Relaxed point defects in CoLi5N3 (C2/m)

Each is one defect in a periodic cell, named by the atoms that it adds and removes. Nearby atoms may have rearranged, and its site needn't be the most stable one. Unless it was free, the lattice is the bulk crystal's, which may come from another functional.

One N vacancy (Co12Li60N35, net moment 0.8 μB), relaxed in r2SCAN:
107
Lattice="0.0742 0 9.5894 7.1477 7.0869 -4.6135 -7.1477 7.0869 4.6135" pbc="T T T"
Li 4.771 5.886 -2.294
Li 4.772 8.286 -2.295
N 3.496 4.838 -1.054
N 3.497 9.335 -1.053
N 6.161 7.089 -0.964
Li 0.007 3.74 0.002
Co 2.396 5.868 0.049
Li -0.004 5.961 0.003
Li -0.003 8.206 0.005
Co 2.397 8.308 0.048
Li 0.008 10.436 0.001
Li 2.381 3.473 0.057
Li 4.805 5.931 0.079
Li 4.799 8.226 0.073
Li 2.382 10.704 0.059
N -1.365 7.085 1.012
N -1.122 2.289 1.104
N 3.453 7.084 1.112
N -1.126 11.887 1.099
N 1.277 4.86 1.163
N 1.278 9.31 1.159
Li -2.389 3.582 2.329
Li -2.409 5.931 2.341
Li -2.403 8.242 2.342
Li -2.395 10.594 2.332
Li -0.003 1.248 2.394
Li 0.015 3.548 2.381
Li 2.389 3.624 2.436
Li 4.742 5.839 2.43
Li -0.006 5.9 2.395
Li 2.386 5.944 2.447
Li 2.393 8.232 2.447
Li 0 8.275 2.403
Li 4.751 8.319 2.439
Li 0.004 10.63 2.387
Li 2.359 10.556 2.449
Li -0.001 12.91 2.4
N -1.272 4.847 3.629
N -1.275 9.327 3.629
N 1.163 2.249 3.667
N 3.522 4.846 3.735
N -3.472 7.088 3.693
N 3.528 9.328 3.732
N 1.168 11.913 3.654
N 1.36 7.09 3.783
N 6.276 7.089 4.011
Li -2.367 3.433 4.731
Li -4.753 5.852 4.654
Co -2.373 5.863 4.735
Li -4.754 8.324 4.658
Co -2.374 8.311 4.736
Li -2.366 10.739 4.735
Co 0.039 1.226 4.767
Li 2.432 3.439 4.845
Li 0.033 3.649 4.785
Li 0.02 5.94 4.794
Co 2.408 5.861 4.84
Li 0.02 8.248 4.797
Co 2.409 8.314 4.84
Li 0.035 10.545 4.782
Li 2.432 10.734 4.839
Co 0.031 12.963 4.767
Li 4.771 5.94 4.915
Li 4.771 8.237 4.918
N -1.32 7.089 5.776
N -1.078 2.244 5.873
N -3.478 4.85 5.851
N 1.318 4.836 5.949
N 3.467 7.088 5.905
N -3.483 9.323 5.856
N -1.086 11.916 5.885
N 1.322 9.339 5.95
Li 0.068 1.158 7.134
Li -2.363 3.591 7.137
Li -2.263 5.941 7.123
Li -2.265 8.232 7.123
Li -2.334 10.585 7.123
Li 0.057 13.006 7.13
Li 0.029 3.504 7.185
Li 2.433 3.584 7.246
Li 0.105 5.88 7.213
Li 2.464 5.928 7.238
Li 2.463 8.246 7.237
Li 0.107 8.295 7.213
Li 2.441 10.593 7.242
Li 0.042 10.674 7.175
Li -4.494 5.744 7.32
Li -4.492 8.422 7.325
N -1.21 4.851 8.419
N -1.209 9.317 8.424
N 1.182 2.289 8.466
N -3.373 7.085 8.464
N 1.184 11.887 8.47
N 1.422 7.086 8.567
Co -0.063 1.404 9.449
Co -0.062 12.774 9.449
Li -2.32 3.442 9.518
Li -4.744 5.932 9.528
Co -2.326 5.859 9.532
Li -4.729 8.223 9.542
Co -2.325 8.317 9.533
Li -2.321 10.736 9.515
N -6.077 7.088 10.475
N -3.435 4.837 10.635
N -3.433 9.336 10.635
Li -4.716 5.884 11.874
Li -4.708 8.288 11.883
